Relaxed structures: amorphous SiO2/HfO2 with an oxide layer of 50% Nd and 50% Sm

Each slab has the added oxide between SiO2 below and HfO2 above. Learned potentials melted, quenched and relaxed it. DFT then relaxed only its middle, for up to 12 steps.

A slab (Hf24Nd4O108Si24Sm4), relaxed in r2SCAN:
164
Lattice="10.5 0 0 0 10.5 0 0 0 30" pbc="T T F"
O 8.34 2.939 5.442
O 9.342 5.638 5.681
O 2.795 9.296 5.872
O 4.373 0.968 6.03
O 0.444 3.66 6.04
O 0.24 7.899 6.005
Si 9.357 4.074 6.128
O 2.63 5.498 6.146
O 7.881 7.636 6.402
Si 9.432 7.019 6.549
O 5.598 9.187 6.452
O 2.979 3.093 6.646
O 5.832 3.13 6.57
Si 4.148 9.952 6.577
O 5.072 6.774 6.739
Si 1.552 8.604 6.745
Si 7.42 2.819 6.85
Si 1.805 4.212 6.771
Si 4.413 2.364 6.878
Si 6.339 7.835 7.016
Si 3.541 6.37 7.194
O 8.438 3.956 7.526
O 2.469 7.542 7.609
O 0.802 9.751 7.608
O 7.462 1.465 7.783
O 9.897 6.681 8.089
O 1.189 4.68 8.228
O 3.784 10.035 8.17
O 4.423 2.023 8.466
O 3.766 5.393 8.469
O 6.7 7.83 8.594
Si 0.62 0.262 8.847
O 9.77 1.144 8.834
O 1.883 1.278 8.848
Si 3.447 0.871 9.031
Si 0.252 5.694 9.089
Si 8.202 1.289 9.238
O 6.607 5.134 9.458
Si 6.393 6.738 9.796
O 7.845 2.721 9.932
Si 3.42 5.951 9.965
O 1.756 6.359 9.972
O 7.636 0.097 10.152
O 4.774 6.914 10.205
O 0.555 9.826 10.159
O 9.806 5.393 10.329
Si 6.925 3.895 10.519
O 3.664 0.606 10.597
O 7.602 6.975 10.886
O 5.471 3.422 11.032
O 3.417 5.044 11.333
Si 8.686 5.878 11.484
O 7.772 4.554 11.749
Si 7.742 0.139 11.81
Si 0.332 10.129 11.757
Si 2.982 1.062 11.999
O 9.356 0.207 12.068
O 1.387 0.847 12.069
Si 4.317 3.843 12.079
O 3.249 2.639 12.241
O 7.041 1.431 12.406
O 7.09 9.273 12.442
Nd 1.572 6.842 12.544
O 0.623 8.803 12.556
O 9.547 6.316 12.748
O 3.711 0.245 13.16
O 3.396 7.981 13.163
O 4.891 4.242 13.514
Si 6.8 9.101 14.043
Si 3.705 9.318 13.967
Nd 6.683 2.195 14.433
O 5.243 9.289 14.464
O 1.272 6.381 14.719
O 7.359 7.693 14.663
O 7.488 10.389 14.73
O 7.583 4.404 14.95
Sm 5.807 5.815 15.017
Sm 9.608 6.731 15.013
O 2.595 9.647 15.15
O 10.37 8.976 15.49
O 8.536 2.145 15.909
O 4.616 7.336 16.107
Si 1.28 9.552 16.097
Sm 8.902 0.039 16.349
O 5.38 1.577 16.383
O 4.554 4.504 16.531
Sm 2.678 6.358 16.523
O 0.888 0.557 16.727
Nd 3.203 2.618 16.7
Hf 8.316 3.949 16.733
O 9.861 5.146 16.692
O 1.819 4.306 17.182
O 6.936 5.653 17.281
O 1.657 8.523 17.285
Nd 5.7 8.195 17.879
O 7.205 10.148 17.917
O 7.106 3.027 18.218
Hf 5.885 1.171 18.265
Hf 5.596 4.674 18.428
O 9.743 2.985 18.483
O 9.702 9.853 18.532
O 4.516 10.127 18.496
O 4.55 2.853 18.623
Hf 0.487 4.825 18.603
O 4.438 6.337 18.615
O 1.733 6.492 18.632
Hf 0.424 1.122 18.782
O 2.044 2.205 18.829
O 9.782 6.602 18.767
Hf 0.652 8.237 19.116
O 1.567 10.194 19.508
O 7.303 8.093 19.72
O 7.198 4.834 19.947
O 7.205 1.181 20.038
Hf 8.328 2.996 20.043
Hf 8.271 9.882 19.991
O 1.959 4.567 20.147
Hf 3.277 3.003 20.212
Hf 3.148 6.35 20.168
Hf 8.402 6.449 20.176
Hf 3.408 9.782 20.194
O 9.767 1.234 20.507
O 2.053 8.059 20.507
O 4.512 4.636 20.574
O 9.688 4.634 20.554
O 4.529 8.138 20.599
O 4.196 1.153 20.669
O 9.692 8.299 20.66
O 3.281 2.921 22.261
O 8.533 2.921 22.251
O 3.283 6.42 22.262
O 8.534 6.421 22.251
O 3.281 9.923 22.262
O 8.532 9.922 22.252
O 0.561 6.418 22.45
O 0.56 2.918 22.451
O 5.807 2.917 22.456
O 5.808 6.416 22.455
O 0.559 9.916 22.453
O 5.807 9.917 22.456
Hf 4.694 1.167 22.748
Hf 9.947 1.167 22.736
Hf 4.694 4.666 22.748
Hf 9.946 4.668 22.736
Hf 4.696 8.166 22.747
Hf 9.947 8.167 22.736
Hf 2.029 2.916 23.844
Hf 7.284 2.916 23.838
Hf 2.029 6.416 23.843
Hf 7.283 6.416 23.837
Hf 2.03 9.916 23.844
Hf 7.283 9.916 23.838
O 3.324 1.17 24.221
O 8.576 1.169 24.208
O 3.324 4.667 24.22
O 8.576 4.669 24.206
O 3.324 8.169 24.218
O 8.575 8.168 24.206
O 0.883 1.167 24.264
O 6.137 1.166 24.269
O 0.882 4.668 24.265
O 6.136 4.667 24.269
O 0.882 8.166 24.266
O 6.136 8.166 24.269

A slab (Hf24Nd4O108Si24Sm4), relaxed in r2SCAN:
164
Lattice="10.5 0 0 0 10.5 0 0 0 29" pbc="T T F"
O 6.88 1.986 5.064
O 9.453 3.037 5.054
O 0.9 5.006 5.158
O 8.8 5.603 5.279
O 7.811 8.13 5.299
O 8.746 0.333 5.437
O 3.539 5.602 5.455
Si 8.409 1.913 5.64
O 6.226 5.941 5.558
O 4.389 0.881 5.717
Si 9.922 4.499 5.674
O 1.839 7.519 5.668
O 4.967 3.49 5.763
Si 2.026 5.938 5.921
Si 7.684 6.596 5.901
Si 5.539 1.998 5.987
O 10.185 8.838 5.987
Si 8.664 9.329 6.048
O 2.057 10.131 5.969
Si 4.941 5.082 6.074
Si 1.22 8.806 6.411
Si 3.386 0.126 6.758
O 8.416 2.32 7.211
O 10.035 4.465 7.303
O 3.985 9.291 7.444
O 5.978 1.661 7.533
O 1.813 5.718 7.522
O 7.998 6.759 7.515
O 8.048 9.364 7.568
O 4.933 5.23 7.677
O 3.024 1.074 8.002
O 1.264 8.725 8.032
O 1.68 3.224 8.1
Si 0.859 4.606 8.217
O 5.887 7.891 8.226
Si 7.259 2.281 8.326
Si 7.469 8.053 8.367
Si 4.512 8.521 8.745
Si 2.829 2.406 8.838
O 6.808 3.716 8.914
Si 5.302 4.439 9.041
O 4.181 3.229 9.206
Si 0.827 9.085 9.543
O 7.332 1.123 9.568
O 3.613 7.476 9.554
O 0.111 0.024 9.743
O 5.119 9.775 9.706
O 0.514 4.808 9.751
O 7.56 8.779 9.878
O 10.394 7.891 10.135
O 2.228 1.933 10.239
Si 6.653 10.162 10.175
O 5.254 5.274 10.382
O 2.105 9.188 10.558
O 9.848 2.298 10.863
Si 2.949 7.852 11.018
Si 10.374 0.758 11.174
O 1.815 6.762 11.514
Hf 0.148 4.024 11.55
Si 0.21 7.231 11.609
O 6.499 0.043 11.745
Si 2.338 1.934 11.837
O 9.788 5.882 11.793
O 9.227 0.108 12.059
O 4.026 8.177 12.128
O 1.173 0.877 12.212
Nd 4.428 4.187 12.169
O 3.844 1.747 12.331
Sm 7.828 1.98 12.297
O 1.931 3.474 12.267
O 6.575 3.846 12.665
O 10.392 8.139 12.857
Sm 4.564 10.131 12.969
O 9.429 3.657 13.139
Sm 8.023 5.41 13.225
O 3.865 5.141 14.103
Nd 9.008 9.414 14.07
O 7.833 1.024 14.28
O 7.678 7.395 14.468
O 2.889 10.358 14.586
O 5.515 9.775 15.025
O 5.137 2.077 15.231
Si 3.159 6.08 15.238
O 3.242 7.687 15.201
Si 1.78 0.52 15.548
O 1.617 2.129 15.513
O 8.598 5.229 15.457
O 1.742 5.315 15.511
O 0.37 10.165 15.543
Hf 6.671 1.04 15.869
Si 8.273 6.77 15.858
Sm 3.673 3.361 16.069
Nd 0.039 3.988 16.051
O 9.643 7.581 16.158
Hf 4.047 9.211 16.165
O 4.126 5.616 16.493
O 8.085 9.796 16.477
O 2.599 0.109 16.991
O 7.412 2.412 17.109
O 7.303 6.929 17.187
Hf 10.235 9.128 17.237
O 5.103 8.061 17.479
O 5.714 0.073 17.606
O 1.379 8.105 17.838
Hf 6.992 8.942 17.941
O 1.492 3.699 18.041
O 5.135 3.913 17.988
Hf 5.403 6.051 18.01
O 0.199 0.514 18.085
O 9.21 4.373 18.151
Hf 7.263 3.433 18.768
O 8.885 9.311 18.855
Hf 2.06 0.385 18.998
O 3.557 1.683 19.184
O 3.778 6.314 19.18
Hf 0.074 3.884 19.424
O 3.474 9.449 19.405
Hf 5.115 0.397 19.537
O 6.57 5.311 19.538
Hf 2.276 7.615 19.482
Nd 3.44 3.99 19.626
Hf 9.576 0.531 19.73
O 8.866 2.347 19.656
O 6.393 9.35 19.893
O 0.954 1.97 20.05
O 6.236 2.066 19.968
O 1.246 5.624 20.003
O 1.008 9.387 20.075
O 10.208 0.419 21.648
O 10.207 3.914 21.644
O 10.206 7.417 21.644
O 4.959 0.421 21.652
O 4.958 3.919 21.652
O 4.958 7.419 21.651
O 2.239 0.418 21.843
O 7.488 0.423 21.846
O 2.238 3.92 21.839
O 7.487 3.921 21.846
O 2.237 7.418 21.844
O 7.487 7.422 21.851
Hf 1.123 2.168 22.125
Hf 6.372 2.172 22.135
Hf 1.125 5.667 22.126
Hf 6.375 5.671 22.136
Hf 1.125 9.168 22.128
Hf 6.376 9.172 22.134
Hf 3.711 0.418 23.235
Hf 8.962 0.421 23.235
Hf 3.709 3.918 23.235
Hf 8.963 3.918 23.233
Hf 3.711 7.417 23.236
Hf 8.965 7.419 23.235
O 5.008 2.168 23.612
O 10.261 2.169 23.604
O 5.009 5.67 23.61
O 10.261 5.667 23.601
O 5.009 9.168 23.607
O 10.261 9.164 23.604
O 2.566 2.171 23.651
O 7.817 2.172 23.66
O 2.566 5.668 23.656
O 7.819 5.67 23.662
O 2.567 9.169 23.657
O 7.819 9.175 23.661

A slab (Hf24Nd4O108Si24Sm4), relaxed in r2SCAN:
164
Lattice="10.5 0 0 0 10.5 0 0 0 30" pbc="T T F"
O 8.882 0.385 5.248
O 0.942 1.291 5.342
O 3.593 0.827 5.475
O 0.524 9.231 5.471
O 6.196 0.616 5.561
O 0.556 6.672 5.702
Si 10.387 0.167 5.828
O 7.774 2.646 6.041
O 2.601 3.229 5.984
Si 7.65 1.052 6.094
Si 2.325 1.642 6.084
O 9.667 4.363 6.199
O 2.803 8.039 6.207
Si 1.197 8.036 6.323
O 5.389 7.23 6.39
Si 4.857 0.524 6.459
O 7.023 5.058 6.464
Si 8.195 3.984 6.82
O 4.294 5.002 6.795
Si 0.125 5.529 6.769
Si 5.708 5.776 7.052
Si 4.173 8.086 7.068
Si 2.924 4.26 7.199
O 4.696 9.592 7.16
O 10.269 0.291 7.439
O 1.544 5.079 7.429
O 7.701 0.554 7.646
O 2.305 1.253 7.687
O 4.858 1.587 7.717
O 9.619 6.216 7.863
O 0.794 8.129 7.921
O 8.791 8.791 8.343
Si 8.999 10.402 8.348
O 8.339 3.732 8.417
Si 3.509 1.893 8.594
O 3.242 3.494 8.604
O 5.988 5.991 8.639
O 3.883 7.493 8.561
Si 9.894 7.629 8.599
Si 4.872 6.702 9.669
O 9.23 0.323 9.861
O 3.703 1.199 9.982
Si 8.804 3.741 9.956
O 10.402 3.718 10.248
O 10.123 7.408 10.181
Sm 3.623 9.572 10.328
O 3.912 5.618 10.401
O 7.992 5.027 10.533
O 5.18 7.846 10.741
O 8.197 2.516 10.8
Si 8.442 0.961 11.115
O 6.934 0.316 11.214
O 1.126 1.464 11.261
Si 0.9 3.022 11.387
O 2.301 3.852 11.396
Si 9.669 7.357 11.727
Si 3.278 5.05 11.775
O 7.937 7.321 11.883
Si 8.079 5.667 11.991
O 2.331 9.096 11.961
O 5.685 2.5 12.165
Si 5.855 0.884 12.31
O 9.689 5.816 12.345
O 4.639 10.354 12.291
O 9.154 0.61 12.491
O 10.12 8.559 12.61
O 2.449 6.144 12.7
O 4.536 4.697 12.754
O 0.229 3.251 12.877
Sm 0.859 10.494 12.945
O 7.143 4.846 13.031
Si 5.797 3.786 13.149
Nd 3.858 8.402 13.494
Nd 8.097 9.305 13.678
O 6.596 0.699 13.757
Si 2.095 5.874 14.341
Si 0.712 3.261 14.416
O 1.974 4.265 14.585
O 6.015 3.362 14.676
O 1.227 1.727 14.851
O 0.791 6.601 14.885
O 9.947 9.977 14.862
O 3.415 6.536 14.999
O 2.438 9.41 15.138
O 8.337 7.441 15.223
O 9.917 3.514 15.348
O 5.503 8.516 15.277
O 4.263 1.186 15.555
Hf 6.175 1.338 15.613
Nd 7.938 4.841 15.679
O 7.496 10.271 16.016
Hf 2.507 0.751 16.231
Sm 0.102 8.263 16.157
Nd 9.585 1.247 16.26
O 7.563 2.599 16.419
Hf 7.072 8.264 16.556
Sm 3.75 7.872 16.767
O 6.512 6.273 16.99
O 0.841 10.363 17.346
O 2.299 2.172 17.707
O 3.474 9.999 17.749
O 8.79 8.209 17.788
O 5.949 1.157 17.997
O 8.476 4.415 18.03
O 1.641 7.816 18.024
O 5.71 8.459 18.259
O 8.844 1.359 18.414
Hf 7.186 2.772 18.415
O 3.845 6.309 18.402
O 5.762 4.116 18.777
Hf 5.791 6.027 18.836
Hf 5.058 10.24 18.986
Hf 1.806 9.835 19.092
Hf 2.163 2.663 19.585
Hf 2.217 6.536 19.592
O 0.373 3.537 19.661
O 10.475 6.383 19.733
Hf 9.012 7.924 19.712
Hf 9.336 4.655 19.803
O 3.559 0.919 19.914
O 10.48 9.273 19.87
Hf 9.491 0.604 20.041
O 0.983 1.003 20.042
O 7.586 6.366 20.02
O 2.935 4.57 20.07
O 3.068 8.335 20.065
O 7.856 9.746 20.192
O 7.917 2.94 20.289
O 5.183 6.324 21.068
O 5.297 9.852 21.072
O 5.21 2.845 21.313
O 8.645 1.063 21.825
Hf 4.13 4.54 21.8
O 8.687 4.745 21.788
O 2.738 6.452 21.839
O 8.631 7.985 21.819
Hf 4.196 1.103 21.926
O 2.768 2.748 21.872
Hf 4.12 8.134 21.891
O 2.914 9.863 22.03
Hf 7.129 2.847 22.168
Hf 7.129 6.351 22.167
Hf 7.129 9.848 22.171
O 6.239 1.098 22.793
O 0.214 2.838 22.824
O 6.241 4.599 22.786
O 0.213 6.344 22.827
O 6.238 8.098 22.794
O 0.213 9.842 22.835
Hf 9.651 1.096 23.54
Hf 9.653 4.597 23.527
Hf 9.651 8.097 23.536
O 3.291 1.094 23.713
O 3.293 4.598 23.712
O 3.295 8.097 23.724
Hf 1.965 2.844 23.76
Hf 1.966 6.345 23.762
Hf 1.966 9.842 23.766
O 8.437 2.846 23.887
O 8.435 6.341 23.883
O 8.434 9.842 23.893
O 0.926 1.097 24.609
O 0.926 4.592 24.6
O 0.925 8.091 24.608

A slab (Hf24Nd4O108Si24Sm4), relaxed in r2SCAN:
164
Lattice="10.5 0 0 0 10.5 0 0 0 29" pbc="T T F"
O 8.595 2.858 5.039
O 0.786 3.398 5.215
O 10.207 0.818 5.303
O 5.875 2.416 5.36
O 2.65 5.409 5.377
O 3.262 2.797 5.513
Si 10.053 2.413 5.641
O 3.583 8.041 5.587
O 1.741 9.798 5.579
O 4.184 0.282 5.799
Si 7.246 3.088 5.94
Si 2.167 3.931 5.918
Si 4.482 1.883 6.044
O 9.866 8.601 5.997
Si 0.245 10.005 6.113
O 7.181 4.684 6.222
O 5.073 6.066 6.151
Si 3.532 6.531 6.191
O 7.477 7.368 6.189
Si 3.209 9.513 6.174
Si 6.567 6.095 6.725
Si 8.673 8.107 7.021
O 7.49 2.323 7.349
O 10.048 2.59 7.251
O 4.572 2.184 7.633
O 2.063 4.099 7.553
O 2.935 6.519 7.711
O 0.291 10.341 7.703
O 3.147 9.309 7.777
O 8.343 9.506 7.816
Si 8.811 2.454 8.271
O 6.499 6.269 8.347
O 8.938 7.068 8.29
Si 2.335 5.307 8.623
Si 9.527 10.202 8.713
Si 4.397 3.109 8.999
O 8.994 1.114 9.171
O 3.672 4.562 9.244
Si 7.668 6.912 9.316
O 5.918 3.351 9.374
Si 3.328 9.59 9.362
O 8.446 3.429 9.534
O 1.207 5.687 9.689
O 2.2 0.203 9.874
O 4.76 9.96 9.929
O 7.264 8.277 10.009
O 10.022 9.311 9.962
O 0.984 2.609 10.101
O 2.746 8.25 10.124
O 3.725 2.228 10.182
Si 7.081 3.07 10.399
Si 2.281 1.654 10.513
O 8.162 5.886 10.463
O 7.082 1.705 11.281
Si 0.872 5.953 11.256
O 10.213 7.088 11.434
Nd 6.465 9.743 11.382
Si 10.107 8.737 11.463
O 6.84 4.16 11.636
Si 0.592 2.889 11.676
Si 2.451 8.197 11.697
Si 7.558 5.644 11.932
O 0.605 4.502 11.974
O 2.14 6.629 12.034
O 1.125 9.118 12.104
O 1.908 1.91 12.154
O 9.87 2.162 12.388
O 6.592 6.825 12.386
O 9.07 9.492 12.421
O 3.693 8.751 12.53
Sm 7.905 2.881 13.24
O 8.497 5.168 13.189
O 5.846 9.282 13.751
Nd 0.07 0.289 13.896
Si 4.286 9.026 14.034
Sm 6.42 7.036 14.542
O 3.332 10.134 14.73
O 5.8 4.915 14.877
O 10.445 8.772 14.914
O 6.644 2.263 15.004
O 4.104 7.656 14.952
O 9.409 3.055 15.06
Nd 9.941 5.379 15.248
O 8.668 0.347 15.318
O 1.44 6.346 15.598
O 8.393 7.05 15.566
Si 6.038 3.596 15.801
Sm 1.936 8.493 15.925
O 1.711 3.437 15.971
Nd 3.398 5.265 16.005
Sm 3.121 1.535 16.07
Hf 8.806 8.954 16.069
O 1.182 0.282 16.276
O 4.532 3.257 16.251
Hf 8.377 2.086 16.42
O 6.81 8.838 16.809
O 7.245 3.738 16.87
O 9.993 4.874 17.627
O 4.559 1.013 17.748
O 4.937 5.883 17.709
O 9.984 1.928 17.834
Hf 1.006 3.548 17.817
O 9.758 9.152 17.773
O 1.894 8.876 18.111
O 7.586 1.134 18.23
O 2.544 4.705 18.227
O 4.661 8.699 18.201
Hf 6.07 10.282 18.229
Hf 0.924 0.116 18.336
O 2.143 1.881 18.28
Hf 6.198 7.302 18.327
O 8.075 6.715 18.753
O 7.179 9.011 19.403
Hf 9.187 5.186 19.477
Hf 3.93 5.362 19.521
Hf 3.765 1.588 19.572
Hf 8.888 1.998 19.627
Hf 9.07 8.517 19.592
Hf 3.277 8.685 19.646
O 7.912 3.654 19.674
O 2.37 0.04 19.914
O 10.489 3.444 19.95
O 2.685 6.867 19.865
O 4.579 3.42 19.975
O 10.039 10.48 19.958
O 5.107 0.095 20.061
O 5.341 6.865 20.083
O 10.217 6.924 20.104
O 3.888 1.709 21.707
O 9.138 1.715 21.701
O 3.884 5.213 21.704
O 9.133 5.215 21.702
O 3.886 8.713 21.707
O 9.136 8.707 21.704
O 1.163 1.708 21.903
O 6.415 1.709 21.893
O 1.161 5.209 21.907
O 6.411 5.209 21.895
O 1.163 8.703 21.905
O 6.413 8.71 21.895
Hf 0.049 3.458 22.188
Hf 5.297 3.458 22.185
Hf 0.047 6.956 22.194
Hf 5.297 6.959 22.184
Hf 0.05 10.456 22.188
Hf 5.297 10.46 22.189
Hf 2.634 1.707 23.292
Hf 7.884 1.709 23.284
Hf 2.635 5.207 23.293
Hf 7.881 5.208 23.286
Hf 2.635 8.706 23.294
Hf 7.882 8.708 23.286
O 1.486 3.457 23.719
O 3.928 3.458 23.658
O 6.734 3.459 23.712
O 9.176 3.461 23.657
O 1.488 6.956 23.725
O 3.931 6.959 23.661
O 6.735 6.959 23.71
O 9.176 6.958 23.666
O 1.486 10.455 23.717
O 3.928 10.461 23.664
O 6.736 10.46 23.712
O 9.176 10.462 23.654

A slab (Hf24Nd4O108Si24Sm4), relaxed in r2SCAN:
164
Lattice="10.5 0 0 0 10.5 0 0 0 29" pbc="T T F"
O 2.804 2.815 5.106
O 8.186 3.61 5.087
O 4.209 0.537 5.317
O 5.684 2.677 5.253
O 9.304 6.249 5.343
O 0.268 4.088 5.427
O 7.726 0.898 5.471
O 0.856 7.983 5.528
Si 4.201 2.12 5.679
O 6.186 9.282 5.749
Si 7.235 2.443 5.761
Si 9.264 4.665 5.76
O 3.549 8.567 5.836
O 8.827 8.846 5.77
Si 1.425 3.113 5.997
Si 9.853 7.605 6.08
Si 4.667 9.713 6.137
Si 7.643 9.903 6.162
O 0.707 1.694 6.391
Si 2.077 8.446 6.512
O 1.689 9.894 7.117
O 4.124 2.274 7.284
O 8.797 4.752 7.315
O 7.365 2.613 7.384
O 1.978 3.761 7.383
Si 0.971 0.713 7.674
O 2.145 7.383 7.745
O 10.065 7.369 7.706
O 4.688 10.034 7.726
O 7.71 10.076 7.773
Si 2.926 2.761 8.252
Si 7.881 3.848 8.301
O 10.11 0.345 8.437
O 1.993 1.491 8.681
Si 0.854 7.152 8.709
Si 8.7 10.266 9.048
O 0.674 5.612 9.243
O 6.645 4.299 9.252
Si 4.41 10.031 9.255
O 9.135 3.676 9.389
O 3.464 3.531 9.524
O 3.207 9.103 9.578
O 8.85 8.905 9.807
Si 9.84 5.037 10.028
O 8.13 0.858 10.122
O 1.017 8.002 10.137
O 8.804 6.215 10.239
O 5.244 0.24 10.318
Si 6.376 4.35 10.867
Si 2.431 8.47 10.884
Si 3.64 3.32 11.118
O 5.57 5.728 11.18
O 5.294 3.154 11.319
O 3.338 7.218 11.29
O 10.277 4.601 11.572
Si 8.565 0.917 11.7
O 2.965 1.994 11.664
Nd 9.293 7.887 11.681
O 9.673 2.157 11.78
O 7.663 4.074 11.803
O 3.243 4.682 11.881
Si 4.175 6.028 12.014
O 2.268 9.614 11.967
O 9.549 10.226 12.189
Si 9.176 3.642 12.301
Nd 5.123 0.849 12.54
Nd 1.14 0.879 12.747
O 7.322 1.251 12.653
O 0.28 7.892 13.431
O 4.497 6.341 13.524
O 5.67 9.439 13.723
O 9.21 3.527 13.876
O 3.56 1.543 14.269
O 7.252 7.154 14.464
Si 0.927 8.577 14.713
Si 6.425 8.53 14.775
O 1.038 10.235 14.797
O 2.481 8.207 15.077
O 7.851 9.223 15.451
Sm 7.803 3.246 15.557
Nd 3.773 6.381 15.583
Hf 3.831 2.862 15.805
O 2.536 4.455 15.834
Sm 3.409 10.231 15.784
O 9.034 5.117 15.923
O 5.482 4.395 16.035
Hf 8.634 6.967 16.003
O 10.494 7.991 15.98
O 5.362 8.36 16.034
O 8.734 1.211 16.113
O 5.375 1.438 16.181
Si 8.256 10.285 16.578
O 2.434 1.772 16.701
Sm 0.657 4.877 17.156
O 7.238 6.868 17.505
Sm 0.455 1.168 17.558
O 1.971 6.767 17.647
O 9.437 9.763 17.645
O 1.817 9.762 17.684
O 7.025 10.159 17.677
O 7.038 3.022 17.841
O 9.83 3.133 17.773
O 4.627 6.492 17.926
O 9.764 6.634 17.915
O 4.396 3.054 17.989
O 4.479 10.029 17.97
Hf 5.706 4.684 18.094
Hf 5.72 1.345 18.187
Hf 0.609 8.198 18.166
Hf 5.742 8.285 18.157
O 2.007 4.607 19.097
Hf 8.551 3.103 19.346
O 1.942 1.303 19.407
O 7.216 4.922 19.404
Hf 3.095 6.457 19.366
Hf 8.433 6.541 19.423
Hf 3.024 10.014 19.417
Hf 3.044 2.963 19.514
Hf 8.355 10.1 19.518
O 7.207 1.273 19.625
O 7.203 8.344 19.58
O 1.961 8.219 19.731
O 9.72 1.22 19.761
O 4.482 8.236 19.813
O 4.468 1.269 19.879
O 4.479 4.779 19.869
O 9.656 4.812 19.925
O 9.782 8.362 19.854
O 3.333 3.026 21.523
O 8.583 3.034 21.526
O 3.338 6.532 21.522
O 8.586 6.53 21.527
O 3.336 10.037 21.526
O 8.587 10.031 21.527
O 0.611 3.032 21.722
O 5.861 3.029 21.72
O 0.614 6.53 21.716
O 5.864 6.532 21.723
O 0.613 10.03 21.724
O 5.866 10.031 21.717
Hf 4.747 1.28 22.01
Hf 9.999 1.28 22.01
Hf 4.75 4.78 22.006
Hf 9.997 4.781 22.011
Hf 4.752 8.282 22.008
Hf 10 8.28 22.011
Hf 2.085 3.029 23.11
Hf 7.332 3.03 23.11
Hf 2.086 6.529 23.105
Hf 7.336 6.53 23.113
Hf 2.085 10.03 23.112
Hf 7.335 10.03 23.11
O 0.937 1.281 23.538
O 3.378 1.282 23.486
O 6.186 1.28 23.536
O 8.627 1.283 23.481
O 0.939 4.783 23.535
O 3.38 4.779 23.476
O 6.187 4.78 23.535
O 8.629 4.782 23.485
O 0.939 8.278 23.536
O 3.38 8.282 23.478
O 6.188 8.284 23.538
O 8.63 8.28 23.483

A slab (Hf24Nd4O108Si24Sm4), relaxed in r2SCAN:
164
Lattice="10.5 0 0 0 10.5 0 0 0 29" pbc="T T F"
O 7.322 1.73 5.039
O 6.641 9.567 5.118
O 9.236 10.458 5.147
O 7.495 7.1 5.304
O 0.609 8.67 5.263
O 7.77 4.581 5.356
O 1.306 0.767 5.507
Si 7.697 0.242 5.591
O 10.034 6.24 5.57
O 4.83 7.526 5.706
O 2.22 6.694 5.764
Si 0.179 10.134 5.802
Si 7.357 3.101 5.945
Si 8.454 5.959 5.947
Si 6.352 8.117 5.85
O 3.028 2.708 5.977
O 4.219 4.967 6.067
Si 0.727 7.261 6.064
Si 3.73 6.478 6.331
O 5.844 3.1 6.562
Si 1.938 1.7 6.679
Si 4.263 3.494 6.733
O 8.655 2.882 6.874
O 7.672 0.173 7.225
O 6.643 8.289 7.433
O 0.143 10.117 7.432
O 0.671 2.4 7.48
O 8.443 6.073 7.58
O 0.541 7.594 7.665
O 2.887 0.908 7.766
O 3.634 6.554 7.928
Si 9.725 2.888 8.061
Si 7.491 9.409 8.234
O 3.903 3.24 8.326
Si 0.024 8.908 8.513
O 10.012 4.357 8.696
O 8.913 8.789 8.785
Si 3.395 1.829 8.981
Si 9.177 5.707 9.026
O 9.283 1.866 9.271
Si 3.902 7.057 9.46
O 6.746 10.064 9.487
O 4.203 8.653 9.629
O 4.393 0.788 9.674
O 0.958 9.171 9.756
O 10.395 6.432 9.92
O 7.889 5.755 9.972
O 5.203 6.272 9.986
O 2.285 2.157 10.09
O 2.572 6.897 10.437
Si 4.202 9.965 10.561
O 1.758 4.535 10.69
Si 6.711 0.435 10.849
O 6.297 2.01 10.838
Si 1.207 6.043 10.835
Si 9.415 1.582 10.887
Si 6.56 5.995 10.879
O 0.292 0.743 11.204
Si 1.105 9.874 11.196
Si 2.462 3.22 11.303
O 8.239 0.499 11.392
O 2.778 9.982 11.42
O 6.328 4.545 11.539
O 4.065 3.278 11.62
O 5.465 10.117 11.615
O 9.393 2.931 11.702
Si 5.683 3.13 11.831
O 6.787 7.115 11.974
O 0.81 6.242 12.406
O 0.66 8.91 12.38
O 1.732 2.817 12.666
O 6.037 2.704 13.363
Nd 2.872 8.216 13.39
Sm 10.275 3.825 13.483
Hf 10.118 7.581 13.658
O 8.656 8.799 14.046
Sm 6.784 7.185 14.191
O 9.246 5.878 14.379
Sm 2.526 1.65 14.47
O 6.321 5.053 14.543
O 4.657 7.666 14.529
O 3.232 10.043 14.452
Si 5.751 3.584 14.734
O 8.793 2.612 14.766
O 0.969 8.056 14.985
O 4.236 3.124 15.109
Nd 8.045 0.4 15.167
O 1.007 3.264 15.421
O 0.603 0.6 15.649
O 5.792 0.746 15.679
O 6.89 8.712 16.08
Nd 8.488 4.396 16.163
Sm 4.582 9.244 16.182
O 6.42 3.3 16.269
Hf 0.715 9.342 16.626
O 2.893 1.593 16.772
Hf 4.832 2.029 16.91
Hf 0.899 2.186 17.079
O 9.043 9.956 17.142
O 7.374 6.243 17.243
O 2.531 9.274 17.255
Hf 8.038 8.139 17.54
O 10.171 7.632 17.71
O 9.781 3.308 17.777
O 4.763 7.04 17.926
O 4.388 3.811 18.015
O 4.836 0.313 18.092
Hf 5.793 5.258 18.218
O 0.561 0.355 18.281
O 1.86 2.679 18.888
O 7.292 4.206 18.941
O 7.548 1.255 19.095
O 7.387 9.139 19.123
Hf 9.262 0.09 19.227
Nd 2.659 0.17 19.337
O 2.218 5.726 19.468
Hf 0.506 7.117 19.545
Hf 6.064 0.094 19.622
Hf 9.017 3.624 19.591
Hf 3.716 7.227 19.58
O 2.066 8.355 19.613
Hf 3.211 3.764 19.687
O 4.757 5.418 20.044
O 9.879 5.402 20.044
O 4.339 1.926 20.122
O 9.929 8.862 20.105
O 4.622 9.031 20.112
O 9.803 1.846 20.163
O 0.864 0.159 21.75
O 6.113 0.159 21.739
O 0.863 3.657 21.746
O 6.111 3.662 21.74
O 0.865 7.163 21.745
O 6.113 7.158 21.738
O 3.586 0.163 21.932
O 8.838 0.16 21.94
O 3.582 3.66 21.931
O 8.837 3.661 21.939
O 3.587 7.16 21.939
O 8.835 7.163 21.934
Hf 4.702 1.912 22.219
Hf 9.954 1.911 22.231
Hf 4.699 5.409 22.221
Hf 9.95 5.413 22.225
Hf 4.702 8.912 22.219
Hf 9.954 8.91 22.23
Hf 2.12 0.159 23.331
Hf 7.366 0.158 23.326
Hf 2.116 3.658 23.329
Hf 7.363 3.66 23.326
Hf 2.116 7.16 23.33
Hf 7.363 7.159 23.324
O 0.821 1.911 23.707
O 3.265 1.91 23.748
O 6.07 1.913 23.693
O 0.818 5.414 23.697
O 3.26 5.406 23.75
O 6.066 5.411 23.696
O 8.508 5.412 23.749
O 0.824 8.909 23.705
O 3.266 8.913 23.749
O 6.07 8.911 23.694
O 8.511 1.91 23.752
O 8.512 8.908 23.752
